Relaxed point defects in YBiO4 (P2/c)

Each is one defect in a periodic cell, named by the atoms that it adds and removes. Nearby atoms may have rearranged, and its site needn't be the most stable one. Unless it was free, the lattice is the bulk crystal's, which may come from another functional.

One O vacancy (Bi12O47Y12, charge +1, atomic moments summing to 0.9 μB), loosely relaxed in r2SCAN:
71
Lattice="5.7394 -5.5092 -5.3808 5.7394 5.5092 -5.3808 4.2736 0 10.9626" pbc="T T T"
O 9.92 -0.275 -8.404
Y 11.104 -1.3 -6.688
Bi 8.547 1.563 -6.735
O 9.752 0.29 -5.68
O 7.16 2.519 -5.47
O 7.097 -3.027 -5.432
O 9.666 -2.489 -5.24
O 6.987 -0.32 -4.926
O 12.322 -0.223 -4.946
Y 5.601 -4.215 -4.031
Bi 8.238 -1.628 -3.957
Y 5.635 1.324 -4.03
Bi 8.288 3.925 -4.04
Y 10.785 1.181 -3.875
O 4.19 -0.224 -3.059
O 9.418 -0.299 -2.912
O 6.832 -2.481 -2.663
O 6.891 3.027 -2.739
O 4.186 -2.971 -2.573
O 9.474 -3.016 -2.573
O 4.183 2.521 -2.579
O 9.456 2.51 -2.504
O 6.585 -5.222 -2.297
O 6.679 0.388 -2.23
O 11.891 0.265 -2.136
Bi 8.124 -4.149 -1.373
Y 5.314 -1.211 -1.409
Bi 2.749 1.595 -1.357
Bi 8.012 1.606 -1.277
Y 10.536 -1.324 -1.186
O 3.949 0.299 -0.307
O 9.138 0.285 -0.163
O 14.473 0.279 -0.164
O 6.6 2.504 0.013
O 11.888 2.493 -0.048
O 8.844 -2.559 0.229
O 4.051 -2.531 0.158
O 9.188 3.017 0.202
O 6.356 -0.492 0.441
O 1.229 -0.338 0.397
O 11.675 -0.347 0.545
Y 5.134 1.289 1.39
Bi 12.996 -1.557 1.523
Y 10.437 1.341 1.481
Bi 7.766 3.927 1.468
Bi 7.781 -1.377 1.589
O 6.374 -2.62 2.509
O 9.17 -0.259 2.512
O 3.644 -0.239 2.485
O 8.913 5.28 2.519
O 6.348 2.99 2.723
O 11.622 3.035 2.728
O 11.61 -2.491 2.789
O 8.938 2.529 2.926
O 8.958 -2.935 3.009
O 6.432 0.204 3.057
O 11.504 0.349 3.276
Bi 7.54 -4.004 4.101
Y 4.949 -1.336 4.13
Bi 7.511 1.603 4.185
Y 10.151 4.226 4.207
Y 10.181 -1.281 4.282
O 3.735 0.252 5.13
O 8.766 0.33 5.19
O 6.042 2.491 5.415
O 8.726 -2.491 5.697
O 8.658 3.013 5.65
O 6.033 -0.304 5.879
Bi 7.295 -1.554 6.861
Y 4.617 1.302 6.895
O 5.715 0.344 8.645

One Y vacancy (Bi12O48Y11, charge -3), relaxed in r2SCAN:
71
Lattice="5.7394 -5.5092 -5.3808 5.7394 5.5092 -5.3808 4.2736 0 10.9626" pbc="T T T"
O 9.694 -0.265 -8.16
Y 11.096 -1.274 -6.714
Bi 8.479 1.528 -6.728
O 9.784 0.361 -5.667
O 7.18 -2.886 -5.549
O 7.051 2.47 -5.527
O 9.752 -2.462 -5.17
O 6.992 -0.326 -4.96
O 12.172 -0.306 -4.898
Bi 8.232 -1.649 -3.995
Y 5.623 1.287 -4.025
Y 10.822 1.323 -3.91
Bi 8.224 4.069 -3.927
O 4.252 -0.327 -3.093
O 9.423 -0.297 -2.967
O 6.805 2.974 -2.837
O 9.466 -3.067 -2.531
O 4.056 -2.882 -2.493
O 6.945 -2.419 -2.537
O 4.193 2.477 -2.53
O 9.399 2.537 -2.433
O 6.665 0.333 -2.241
O 11.977 0.333 -2.197
Bi 7.978 -3.955 -1.328
Y 5.337 -1.32 -1.277
Y 10.607 -1.281 -1.264
Bi 2.76 1.541 -1.33
Bi 7.976 1.554 -1.29
O 4.15 0.39 -0.375
O 9.236 0.326 -0.268
O 14.189 -0.02 -0.198
O 6.61 2.524 -0.059
O 6.58 -3.084 0.022
O 1.523 -0.271 0.126
O 11.781 2.442 0.061
O 9.161 -2.499 0.168
O 3.903 -2.472 0.258
O 9.165 3.039 0.256
O 6.536 -0.339 0.449
O 11.542 -0.353 0.577
Y 5.189 1.316 1.408
Bi 7.753 -1.635 1.457
Bi 13.03 -1.439 1.458
Y 10.319 1.316 1.506
Bi 7.755 3.994 1.46
O 3.967 -0.35 2.341
O 9.079 5.203 2.435
O 8.971 -0.341 2.466
O 11.617 -2.476 2.665
O 6.345 3.039 2.662
O 11.499 3.042 2.7
O 6.353 -2.499 2.751
O 8.929 -3.085 2.896
O 8.898 2.524 2.973
O 1.319 -0.014 3.116
O 6.271 0.327 3.183
O 11.344 0.39 3.293
Bi 7.531 -3.957 4.245
Y 4.901 -1.282 4.179
Y 10.169 -1.321 4.194
Bi 7.533 1.551 4.202
Y 10.159 4.231 4.248
O 3.533 0.334 5.115
O 8.839 0.328 5.161
O 6.114 2.536 5.351
O 8.569 -2.427 5.462
O 8.715 2.975 5.753
O 6.086 -0.298 5.882
Y 4.689 1.32 6.829
Bi 7.279 -1.647 6.914
O 5.732 0.359 8.586

One Y vacancy (Bi12O48Y11, charge -2, atomic moments summing to 0.8 μB), loosely relaxed in r2SCAN:
71
Lattice="5.7394 -5.5092 -5.3808 5.7394 5.5092 -5.3808 4.2736 0 10.9626" pbc="T T T"
O 9.782 -0.28 -8.242
Y 11.112 -1.253 -6.742
Bi 8.473 1.551 -6.728
O 9.786 0.375 -5.696
O 7.16 -2.875 -5.527
O 7.091 2.559 -5.515
O 9.741 -2.46 -5.212
O 7.006 -0.292 -4.97
O 12.205 -0.292 -4.941
Bi 8.22 -1.648 -4.005
Y 5.628 1.287 -4.041
Y 10.844 1.296 -3.917
Bi 8.298 3.98 -3.868
O 4.255 -0.317 -3.101
O 9.436 -0.313 -2.991
O 6.824 2.963 -2.828
O 9.462 -3.074 -2.553
O 4.066 -2.884 -2.498
O 6.951 -2.406 -2.524
O 4.269 2.482 -2.544
O 9.402 2.515 -2.432
O 6.647 0.34 -2.234
O 11.991 0.315 -2.206
Bi 2.788 1.678 -1.367
Bi 7.985 -3.948 -1.327
Y 5.334 -1.301 -1.284
Y 10.602 -1.299 -1.277
Bi 7.971 1.536 -1.269
O 3.934 0.31 -0.321
O 9.237 0.306 -0.268
O 14.219 0.01 -0.218
O 6.59 2.512 -0.067
O 6.579 -3.078 0.017
O 11.779 2.437 0.063
O 9.166 -2.511 0.169
O 9.151 3.022 0.249
O 3.933 -2.475 0.254
O 6.517 -0.329 0.444
O 1.365 -0.198 0.369
O 11.55 -0.357 0.561
Bi 7.752 -1.635 1.441
Bi 13.045 -1.426 1.43
Y 5.167 1.305 1.396
Bi 7.742 3.982 1.445
Y 10.32 1.311 1.504
O 3.979 -0.365 2.367
O 9.072 5.19 2.417
O 8.97 -0.34 2.456
O 6.334 3.029 2.643
O 6.355 -2.499 2.744
O 11.672 -2.5 2.686
O 11.5 3.037 2.711
O 8.938 -3.078 2.89
O 8.892 2.523 2.971
O 1.316 0.016 3.059
O 6.257 0.325 3.187
O 11.387 0.372 3.277
Bi 7.529 -3.947 4.233
Y 4.924 -1.293 4.21
Y 10.155 -1.306 4.197
Bi 7.522 1.551 4.195
Y 10.088 4.213 4.218
O 3.539 0.329 5.111
O 8.842 0.337 5.146
O 8.56 -2.417 5.449
O 6.107 2.528 5.354
O 8.707 2.967 5.722
O 6.072 -0.302 5.934
Bi 7.289 -1.661 6.922
Y 4.687 1.3 6.855
O 5.732 0.344 8.746

One Bi vacancy (Bi11O48Y12, charge -5), loosely relaxed in r2SCAN:
71
Lattice="5.7394 -5.5092 -5.3808 5.7394 5.5092 -5.3808 4.2736 0 10.9626" pbc="T T T"
O 10.109 -0.41 -8.474
Bi 8.381 1.344 -6.456
O 10.047 0.368 -5.813
O 6.86 -3.077 -5.609
O 7.065 2.72 -5.59
O 7.127 0.072 -5.245
O 12.125 -0.441 -4.85
Y 5.625 1.277 -4.087
Bi 8.241 4.076 -3.982
Y 5.636 -4.152 -3.94
Y 10.86 1.277 -3.884
O 4.361 -0.443 -3.122
O 6.849 2.906 -2.902
O 9.357 0.075 -2.726
O 4.044 2.419 -2.737
O 3.893 -3.059 -2.484
O 6.684 -2.708 -2.529
O 9.619 -3.073 -2.367
O 9.412 2.723 -2.381
O 6.928 -5.405 -2.301
O 12.031 0.342 -2.185
O 6.435 0.369 -2.157
Bi 8.101 1.344 -1.514
Bi 8.006 -3.876 -1.37
Y 5.323 -1.432 -1.27
Y 10.533 -1.247 -1.325
Y 5.421 4.078 -1.319
Bi 2.739 1.631 -1.222
O 3.822 0.107 -0.292
O 14.489 0.352 -0.16
O 9.115 0.272 -0.074
O 6.85 2.45 -0.105
O 4.059 2.803 -0.063
O 11.826 2.476 0.039
O 6.698 -3.088 0.142
O 3.892 -2.6 0.313
O 9.235 -2.439 0.252
O 9.399 3.102 0.345
O 11.722 -0.332 0.447
O 1.17 -0.23 0.406
O 6.377 -0.409 0.501
Y 5.109 1.359 1.349
Bi 7.836 3.916 1.382
Bi 7.784 -1.553 1.459
Bi 12.972 -1.553 1.533
Y 10.378 1.301 1.496
O 3.84 -0.232 2.379
O 9.035 -0.332 2.544
O 8.992 5.24 2.472
O 11.361 3.099 2.65
O 11.524 -2.44 2.744
O 6.384 3.053 2.659
O 6.38 -2.44 2.783
O 8.944 -3.013 2.941
O 8.928 2.476 2.948
O 11.643 0.272 3.065
O 6.268 0.352 3.151
Bi 7.532 -3.887 4.195
Y 4.89 -1.223 4.174
Bi 7.486 1.622 4.177
Y 10.126 4.286 4.197
Y 10.223 -1.246 4.316
O 3.424 0.327 5.16
O 8.726 0.342 5.177
O 6.071 2.496 5.43
O 8.638 3.068 5.59
O 8.633 -2.459 5.716
O 6.027 -0.269 5.9
Y 4.638 1.316 6.877
Bi 7.182 -1.592 6.992
O 5.856 0.324 8.592

One Bi vacancy (Bi11O48Y12, charge -4, atomic moments summing to 0.8 μB), loosely relaxed in r2SCAN:
71
Lattice="5.7394 -5.5092 -5.3808 5.7394 5.5092 -5.3808 4.2736 0 10.9626" pbc="T T T"
O 10.08 -0.389 -8.455
Bi 8.423 1.399 -6.493
O 10.027 0.368 -5.801
O 6.864 -3.079 -5.607
O 7.038 2.66 -5.579
O 7.157 0.049 -5.207
O 12.134 -0.423 -4.857
Y 5.589 1.303 -4.058
Bi 8.243 4.083 -3.979
Y 5.642 -4.156 -3.945
Y 10.887 1.299 -3.907
O 4.349 -0.423 -3.114
O 6.864 2.91 -2.885
O 9.318 0.044 -2.773
O 4.053 2.432 -2.724
O 3.925 -3.045 -2.505
O 6.693 -2.711 -2.531
O 9.617 -3.078 -2.368
O 9.439 2.67 -2.391
O 6.931 -5.408 -2.313
O 11.967 0.349 -2.165
O 6.452 0.369 -2.172
Bi 8.068 1.388 -1.487
Bi 8.004 -3.885 -1.366
Y 5.338 -1.418 -1.276
Y 10.553 -1.288 -1.299
Y 5.408 4.091 -1.313
Bi 2.741 1.622 -1.224
O 3.821 0.105 -0.279
O 14.477 0.338 -0.155
O 9.164 0.288 -0.141
O 6.826 2.461 -0.09
O 4.051 2.801 -0.061
O 11.828 2.486 0.043
O 6.688 -3.078 0.132
O 3.878 -2.595 0.294
O 9.227 -2.441 0.259
O 9.379 3.101 0.34
O 1.16 -0.259 0.396
O 6.406 -0.387 0.482
O 11.724 -0.324 0.478
Y 5.106 1.357 1.354
Bi 7.827 3.923 1.391
Bi 7.772 -1.559 1.462
Bi 12.984 -1.559 1.529
Y 10.377 1.31 1.496
O 3.854 -0.256 2.391
O 9.034 -0.326 2.513
O 8.964 5.257 2.485
O 11.532 -2.442 2.737
O 6.383 3.049 2.66
O 11.384 3.096 2.659
O 6.376 -2.453 2.774
O 8.928 2.486 2.947
O 8.938 -3.007 2.957
O 6.283 0.338 3.148
O 11.594 0.287 3.137
Bi 7.52 -3.903 4.198
Y 4.895 -1.232 4.182
Bi 7.496 1.61 4.174
Y 10.121 4.277 4.189
Y 10.195 -1.294 4.284
O 3.433 0.327 5.16
O 8.79 0.35 5.158
O 6.075 2.503 5.414
O 8.643 3.057 5.6
O 8.635 -2.463 5.714
O 6.054 -0.251 5.888
Y 4.638 1.319 6.878
Bi 7.19 -1.586 6.982
O 5.845 0.325 8.594

One interstitial O atom (Bi12O49Y12, charge -2), loosely relaxed in r2SCAN:
73
Lattice="5.7394 -5.5092 -5.3808 5.7394 5.5092 -5.3808 4.2736 0 10.9626" pbc="T T T"
O 9.953 -0.33 -8.396
Y 11.114 -1.289 -6.677
Bi 8.469 1.597 -6.734
O 9.638 0.297 -5.702
O 7.127 -3.029 -5.458
O 7.058 2.477 -5.46
O 9.677 -2.474 -5.233
O 6.935 -0.326 -4.989
O 12.123 -0.181 -5.025
Y 5.656 -4.277 -4.052
Bi 8.227 -1.579 -4.005
Y 5.606 1.291 -4.04
Y 10.847 1.307 -4.008
Bi 8.223 3.904 -3.998
O 4.249 -0.322 -3.024
O 9.494 -0.341 -2.996
O 6.815 -2.501 -2.756
O 6.792 3.011 -2.766
O 14.476 0.078 -2.668
O 4.252 -3.083 -2.584
O 4.186 2.469 -2.615
O 9.353 2.463 -2.64
O 9.374 -3.031 -2.526
O 6.766 -5.247 -2.346
O 6.747 0.29 -2.302
O 11.746 0.393 -2.117
Bi 2.777 1.601 -1.358
Bi 7.936 -3.948 -1.277
Y 5.379 -1.27 -1.285
Bi 7.999 1.538 -1.266
Y 10.608 -1.361 -1.241
O 4.003 0.336 -0.325
O 9.106 0.121 -0.211
O 6.571 -2.938 -0.058
O 6.531 2.472 -0.083
O 14.378 0.241 -0.05
O 12.041 2.478 0.046
O 9.208 2.779 -0.024
O 3.891 -2.471 0.067
O 9.167 -2.558 0.236
O 1.242 -0.349 0.338
O 6.419 -0.289 0.482
O 11.612 -0.395 0.563
Bi 7.786 4.058 1.348
Bi 7.79 -1.487 1.419
Y 5.136 1.321 1.448
Y 10.377 1.322 1.42
Y 10.327 -4.173 1.533
Bi 13.025 -1.569 1.461
O 3.784 -0.363 2.373
O 8.919 -0.146 2.513
O 6.391 -2.522 2.649
O 11.645 -2.445 2.8
O 6.388 2.977 2.761
O 11.728 3.026 2.827
O 8.975 -2.828 2.942
O 9.074 2.537 2.965
O 11.453 0.37 3.225
O 6.188 0.303 3.25
Bi 7.598 -4.052 4.01
Y 4.869 -1.375 4.13
Bi 7.553 1.61 4.078
Y 10.126 4.271 4.148
Y 10.15 -1.232 4.186
O 3.441 0.29 5.11
O 8.649 0.275 5.232
O 6.155 2.447 5.468
O 8.725 3.024 5.63
O 8.91 -2.533 5.667
O 6.124 -0.344 5.98
O 4.877 -0.938 6.488
Bi 7.478 -1.741 6.9
O 5.71 0.397 8.657

One interstitial O atom (Bi12O49Y12, charge -1, atomic moments summing to 0.9 μB), loosely relaxed in r2SCAN:
73
Lattice="5.7394 -5.5092 -5.3808 5.7394 5.5092 -5.3808 4.2736 0 10.9626" pbc="T T T"
O 9.958 -0.336 -8.429
Y 11.099 -1.303 -6.693
Bi 8.466 1.581 -6.72
O 9.682 0.297 -5.719
O 7.121 -3.022 -5.462
O 7.053 2.485 -5.468
O 9.67 -2.483 -5.241
O 6.956 -0.317 -4.998
O 12.121 -0.247 -4.97
Y 5.653 -4.27 -4.048
Bi 8.232 -1.584 -4.013
Y 5.607 1.284 -4.04
Y 10.828 1.307 -3.992
Bi 8.229 3.913 -3.992
O 4.248 -0.332 -3.029
O 9.464 -0.319 -2.994
O 6.824 -2.505 -2.754
O 6.805 3.001 -2.766
O 14.467 -0.018 -2.716
O 4.24 -3.084 -2.57
O 4.177 2.466 -2.612
O 9.377 2.485 -2.578
O 9.392 -3.016 -2.527
O 6.743 -5.238 -2.312
O 6.727 0.297 -2.285
O 11.767 0.385 -2.134
Bi 2.769 1.587 -1.355
Bi 7.944 -3.926 -1.295
Y 5.378 -1.278 -1.284
Bi 7.982 1.555 -1.267
Y 10.591 -1.331 -1.241
O 3.998 0.32 -0.326
O 9.168 0.21 -0.24
O 14.431 0.265 -0.106
O 6.523 2.478 -0.072
O 6.567 -2.967 -0.045
O 12.011 2.481 0.046
O 9.144 2.861 0.05
O 3.891 -2.486 0.098
O 9.162 -2.515 0.239
O 1.243 -0.341 0.355
O 11.66 -0.37 0.539
O 6.446 -0.297 0.477
Bi 7.768 -1.521 1.439
Y 5.124 1.312 1.433
Y 10.392 1.309 1.431
Bi 7.762 4.016 1.38
Bi 13.013 -1.588 1.47
O 3.769 -0.341 2.383
O 8.939 -0.202 2.49
O 6.378 -2.524 2.668
O 6.384 2.993 2.742
O 11.628 -2.467 2.786
O 11.719 3.001 2.825
O 9.033 2.555 2.922
O 8.968 -2.893 2.953
O 6.195 0.322 3.233
O 11.452 0.354 3.232
Bi 7.576 -4.047 4.031
Y 4.872 -1.343 4.144
Bi 7.551 1.617 4.092
Y 10.147 -1.255 4.193
Y 10.143 4.252 4.163
O 3.438 0.321 5.106
O 8.687 0.296 5.201
O 6.133 2.465 5.444
O 8.711 3.02 5.624
O 8.887 -2.535 5.671
O 6.203 -0.319 5.96
O 4.943 -0.894 6.44
Bi 7.469 -1.758 6.917
Y 4.592 1.336 6.896
O 5.698 0.383 8.654

One interstitial Y atom (Bi12O48Y13, charge +3), loosely relaxed in r2SCAN:
73
Lattice="5.7394 -5.5092 -5.3808 5.7394 5.5092 -5.3808 4.2736 0 10.9626" pbc="T T T"
O 10.034 -0.313 -8.414
Bi 8.533 1.536 -6.712
O 9.717 0.255 -5.675
O 7.058 -3.01 -5.516
O 7.115 2.476 -5.509
O 9.624 -2.5 -5.202
O 6.983 -0.303 -5.059
O 12.074 -0.305 -5.012
Bi 8.261 3.986 -4.054
Y 5.625 -4.221 -4.027
Bi 8.209 -1.518 -4.002
Y 5.63 1.262 -4.028
Y 10.832 1.304 -3.977
O 4.27 -0.299 -3
O 9.406 -0.209 -2.911
O 6.869 -2.549 -2.758
O 6.88 2.96 -2.837
O 4.195 -3.006 -2.54
O 9.446 -2.964 -2.473
O 4.145 2.477 -2.549
O 9.491 2.583 -2.487
O 6.734 0.168 -2.363
O 6.73 -5.24 -2.287
O 12.17 0.221 -2.343
Bi 8.019 1.5 -1.569
Bi 2.722 1.541 -1.351
Bi 8.006 -3.978 -1.329
Y 5.379 -1.321 -1.272
Y 10.643 -1.279 -1.266
Y 5.377 4.128 -1.33
O 3.893 0.221 -0.277
O 14.521 0.261 -0.179
O 9.228 0.441 -0.226
O 6.542 2.229 -0.224
O 6.609 -3.074 -0.021
O 11.817 2.548 0
O 9.205 -2.553 0.151
O 3.958 -2.511 0.196
O 1.201 -0.324 0.371
O 11.841 -0.259 0.423
O 9.046 2.996 0.463
O 6.516 -0.405 0.579
Y 4.844 1.32 1.405
Bi 7.762 -1.854 1.454
Y 7.76 1.268 1.454
Y 10.678 1.321 1.502
Bi 7.761 4.358 1.462
Bi 13.008 -1.518 1.574
O 9.01 -0.403 2.325
O 6.473 2.991 2.443
O 3.673 -0.256 2.488
O 9.2 5.204 2.538
O 11.58 -2.511 2.714
O 11.643 3.008 2.729
O 6.325 -2.555 2.76
O 8.92 -3.073 2.928
O 6.296 0.437 3.13
O 8.973 2.24 3.128
O 11.619 0.228 3.189
Bi 7.521 -3.973 4.236
Y 4.876 -1.278 4.175
Y 10.15 -1.321 4.175
Y 10.15 4.126 4.239
Bi 7.504 1.495 4.473
O 3.364 0.225 5.252
O 8.798 0.17 5.266
O 6.038 2.583 5.393
O 8.658 -2.547 5.665
O 8.65 2.957 5.747
O 6.125 -0.205 5.816
Bi 7.318 -1.519 6.912
Y 4.698 1.306 6.888
O 5.808 0.256 8.587

One interstitial Y atom (Bi12O48Y13, charge +4, atomic moments summing to 0.8 μB), loosely relaxed in r2SCAN:
73
Lattice="5.7394 -5.5092 -5.3808 5.7394 5.5092 -5.3808 4.2736 0 10.9626" pbc="T T T"
O 10.044 -0.311 -8.429
Bi 8.523 1.537 -6.7
O 9.72 0.253 -5.684
O 7.07 -3.008 -5.514
O 7.102 2.48 -5.507
O 9.644 -2.51 -5.209
O 7.002 -0.294 -5.054
O 12.045 -0.31 -5.022
Y 5.626 -4.209 -4.027
Bi 8.217 -1.538 -4.018
Y 5.628 1.265 -4.026
Y 10.829 1.316 -3.985
Bi 8.257 3.993 -4.047
O 4.251 -0.294 -3.001
O 9.369 -0.182 -2.902
O 6.874 -2.545 -2.753
O 6.896 2.942 -2.836
O 4.181 -3.007 -2.543
O 9.459 -2.948 -2.484
O 4.15 2.48 -2.55
O 9.51 2.594 -2.476
O 12.18 0.226 -2.358
O 6.746 -5.24 -2.291
O 6.692 0.166 -2.35
Bi 8.061 1.442 -1.626
Bi 2.73 1.537 -1.356
Y 5.376 4.128 -1.353
Bi 8.011 -3.958 -1.333
Y 5.363 -1.333 -1.269
Y 10.649 -1.272 -1.27
O 3.889 0.215 -0.272
O 6.577 2.203 -0.255
O 14.514 0.265 -0.179
O 9.233 0.448 -0.22
O 6.605 -3.072 -0.015
O 11.806 2.56 0.012
O 9.198 -2.548 0.139
O 3.944 -2.515 0.2
O 1.203 -0.313 0.378
O 11.852 -0.252 0.41
O 9.018 3.003 0.504
O 6.506 -0.403 0.586
Y 4.84 1.302 1.407
Bi 7.763 -1.854 1.455
Y 7.761 1.258 1.454
Y 10.683 1.304 1.502
Bi 7.764 4.43 1.451
Bi 13.009 -1.514 1.571
O 9.016 -0.402 2.325
O 6.504 3.003 2.391
O 3.666 -0.25 2.5
O 9.224 5.196 2.545
O 11.587 -2.515 2.708
O 11.623 2.999 2.738
O 6.331 -2.547 2.774
O 8.92 -3.073 2.922
O 6.291 0.448 3.128
O 11.631 0.219 3.183
O 8.939 2.208 3.159
Bi 7.515 -3.96 4.241
Y 4.873 -1.272 4.178
Y 10.165 -1.334 4.176
Y 10.148 4.128 4.26
Bi 7.468 1.436 4.534
O 3.349 0.228 5.265
O 8.837 0.164 5.259
O 6.019 2.594 5.379
O 8.655 -2.545 5.662
O 8.634 2.941 5.746
O 6.159 -0.182 5.809
Bi 7.31 -1.539 6.927
Y 4.699 1.316 6.894
O 5.805 0.253 8.594

One interstitial Bi atom (Bi13O48Y12, charge +5), loosely relaxed in r2SCAN:
73
Lattice="5.7394 -5.5092 -5.3808 5.7394 5.5092 -5.3808 4.2736 0 10.9626" pbc="T T T"
O 10.047 -0.29 -8.426
Y 11.098 -1.34 -6.73
Bi 8.51 1.561 -6.687
O 9.716 0.284 -5.675
O 7.075 -2.979 -5.516
O 7.087 2.506 -5.501
O 9.643 -2.477 -5.207
O 7.013 -0.268 -5.049
O 12.021 -0.283 -5.016
Y 5.621 -4.191 -4.023
Bi 8.207 -1.527 -4.012
Y 5.621 1.282 -4.024
Y 10.808 1.336 -3.978
Bi 8.242 4.027 -4.033
O 4.222 -0.264 -2.996
O 9.345 -0.158 -2.861
O 6.892 2.953 -2.813
O 6.866 -2.537 -2.746
O 4.17 -2.98 -2.532
O 9.448 -2.93 -2.478
O 4.152 2.508 -2.549
O 6.658 0.16 -2.353
O 12.186 0.227 -2.36
O 9.509 2.596 -2.44
O 6.751 -5.234 -2.294
Bi 8.04 1.424 -1.671
Bi 2.733 1.558 -1.363
Bi 7.995 -3.944 -1.334
Y 5.329 -1.314 -1.279
Y 10.65 -1.275 -1.26
O 3.887 0.235 -0.272
O 14.502 0.273 -0.167
O 9.167 0.506 -0.163
O 6.629 2.144 -0.205
O 6.591 -3.033 -0.009
O 11.808 2.58 0.013
O 9.191 -2.535 0.137
O 3.934 -2.485 0.227
O 1.195 -0.288 0.379
O 11.826 -0.242 0.409
O 6.573 -0.34 0.626
O 9.016 2.998 0.597
Y 4.811 1.336 1.401
Bi 7.755 -1.876 1.458
Bi 7.758 1.325 1.459
Y 10.709 1.339 1.519
Bi 7.756 4.491 1.458
Bi 13.011 -1.481 1.568
O 8.943 -0.343 2.286
O 6.508 2.995 2.326
O 3.687 -0.244 2.507
O 9.225 5.229 2.555
O 11.581 -2.485 2.69
O 11.618 3.034 2.744
O 6.32 -2.534 2.781
O 8.919 -3.033 2.924
O 6.348 0.503 3.078
O 8.894 2.137 3.12
O 11.628 0.236 3.19
Bi 7.52 -3.948 4.25
Y 4.859 -1.278 4.178
Y 10.185 -1.312 4.193
Y 10.157 4.169 4.264
Bi 7.471 1.429 4.579
O 3.324 0.226 5.277
O 8.846 0.156 5.272
O 6.002 2.597 5.355
O 8.654 -2.538 5.663
O 8.622 2.953 5.727
O 6.164 -0.158 5.778
Bi 7.31 -1.525 6.924
Y 4.704 1.336 6.895
O 5.793 0.287 8.593

One interstitial Bi atom (Bi13O48Y12, charge +3), loosely relaxed in r2SCAN:
73
Lattice="5.7394 -5.5092 -5.3808 5.7394 5.5092 -5.3808 4.2736 0 10.9626" pbc="T T T"
O 10.02 -0.284 -8.417
Y 11.104 -1.357 -6.721
Bi 8.521 1.556 -6.716
O 9.694 0.266 -5.675
O 7.05 -2.988 -5.509
O 7.113 2.501 -5.505
O 9.616 -2.483 -5.198
O 6.965 -0.278 -5.055
O 12.043 -0.318 -4.994
Bi 8.275 4.02 -4.063
Y 5.62 -4.198 -4.022
Bi 8.201 -1.492 -4.005
Y 5.618 1.29 -4.026
Y 10.819 1.311 -3.983
O 4.273 -0.278 -2.992
O 9.39 -0.177 -2.914
O 6.878 2.991 -2.858
O 6.869 -2.529 -2.755
O 4.192 -2.989 -2.538
O 9.445 -2.926 -2.481
O 4.127 2.501 -2.546
O 9.487 2.62 -2.511
O 6.727 0.197 -2.356
O 6.711 -5.221 -2.281
O 12.165 0.242 -2.347
Bi 8.016 1.544 -1.594
Bi 8.019 -3.974 -1.35
Y 5.379 -1.318 -1.281
Y 10.647 -1.252 -1.273
Bi 2.721 1.557 -1.331
O 3.906 0.242 -0.262
O 9.263 0.468 -0.283
O 6.51 2.277 -0.282
O 14.54 0.288 -0.179
O 6.611 -3.1 -0.023
O 11.809 2.579 0.013
O 9.209 -2.553 0.143
O 3.956 -2.496 0.184
O 1.219 -0.283 0.37
O 11.856 -0.206 0.415
O 9.071 3.067 0.413
O 6.486 -0.481 0.597
Y 4.851 1.36 1.417
Bi 7.757 -1.927 1.457
Bi 7.758 1.203 1.452
Y 10.666 1.364 1.505
Bi 7.761 4.37 1.457
Bi 12.978 -1.49 1.595
O 9.025 -0.48 2.317
O 3.654 -0.206 2.503
O 6.459 3.062 2.517
O 9.203 5.2 2.537
O 11.561 -2.495 2.737
O 11.644 3.028 2.736
O 6.307 -2.551 2.775
O 8.903 -3.097 2.939
O 11.607 0.243 3.181
O 6.242 0.471 3.204
O 9.015 2.272 3.191
Y 4.866 -1.256 4.189
Y 10.133 -1.316 4.196
Bi 7.498 -3.976 4.264
Y 10.151 4.155 4.254
Bi 7.498 1.555 4.495
O 3.342 0.24 5.266
O 8.776 0.199 5.269
O 6.028 2.621 5.429
O 8.647 -2.528 5.673
O 6.113 -0.183 5.833
O 8.638 2.996 5.769
Bi 7.312 -1.488 6.918
Y 4.696 1.311 6.9
O 5.82 0.269 8.594

One interstitial Bi atom (Bi13O48Y12, charge +4, atomic moments summing to 0.9 μB), loosely relaxed in r2SCAN:
73
Lattice="5.7394 -5.5092 -5.3808 5.7394 5.5092 -5.3808 4.2736 0 10.9626" pbc="T T T"
O 10.041 -0.293 -8.421
Y 11.106 -1.351 -6.726
Bi 8.515 1.556 -6.698
O 9.704 0.272 -5.672
O 7.064 -2.987 -5.515
O 7.096 2.5 -5.503
O 9.633 -2.482 -5.205
O 6.989 -0.278 -5.053
O 12.035 -0.286 -5.016
Y 5.621 -4.196 -4.022
Bi 8.206 -1.514 -4.011
Y 5.619 1.281 -4.025
Y 10.815 1.332 -3.983
Bi 8.255 4.024 -4.044
O 4.248 -0.278 -2.994
O 9.357 -0.158 -2.885
O 6.867 -2.535 -2.752
O 6.889 2.963 -2.834
O 4.179 -2.988 -2.532
O 9.448 -2.928 -2.483
O 4.143 2.501 -2.547
O 9.501 2.609 -2.471
O 6.685 0.168 -2.36
O 12.177 0.239 -2.359
O 6.735 -5.23 -2.29
Bi 8.039 1.457 -1.645
Bi 2.728 1.555 -1.35
Bi 8.006 -3.955 -1.341
Y 5.351 -1.318 -1.277
Y 10.654 -1.267 -1.272
O 3.891 0.236 -0.267
O 6.575 2.2 -0.256
O 14.518 0.279 -0.17
O 9.231 0.483 -0.229
O 6.6 -3.059 -0.015
O 11.808 2.58 0.015
O 9.197 -2.539 0.138
O 3.941 -2.49 0.208
O 1.2 -0.292 0.374
O 11.844 -0.227 0.409
O 9.052 3.051 0.524
O 6.519 -0.406 0.606
Y 4.833 1.341 1.405
Bi 7.756 -1.879 1.457
Bi 7.759 1.303 1.455
Y 10.685 1.343 1.513
Bi 7.756 4.456 1.459
Bi 12.999 -1.486 1.579
O 8.995 -0.407 2.307
O 6.471 3.046 2.405
O 3.668 -0.226 2.508
O 9.21 5.23 2.559
O 11.575 -2.491 2.711
O 11.626 3.028 2.741
O 6.318 -2.537 2.779
O 8.913 -3.056 2.93
O 6.282 0.482 3.146
O 11.624 0.236 3.184
O 8.944 2.196 3.171
Y 4.858 -1.27 4.186
Y 10.162 -1.316 4.191
Bi 7.511 -3.957 4.255
Y 10.149 4.159 4.26
Bi 7.474 1.464 4.555
O 3.333 0.238 5.277
O 8.819 0.165 5.277
O 6.01 2.609 5.388
O 8.651 -2.535 5.669
O 8.627 2.965 5.748
O 6.149 -0.16 5.802
Bi 7.309 -1.511 6.923
Y 4.699 1.331 6.901
O 5.807 0.274 8.591
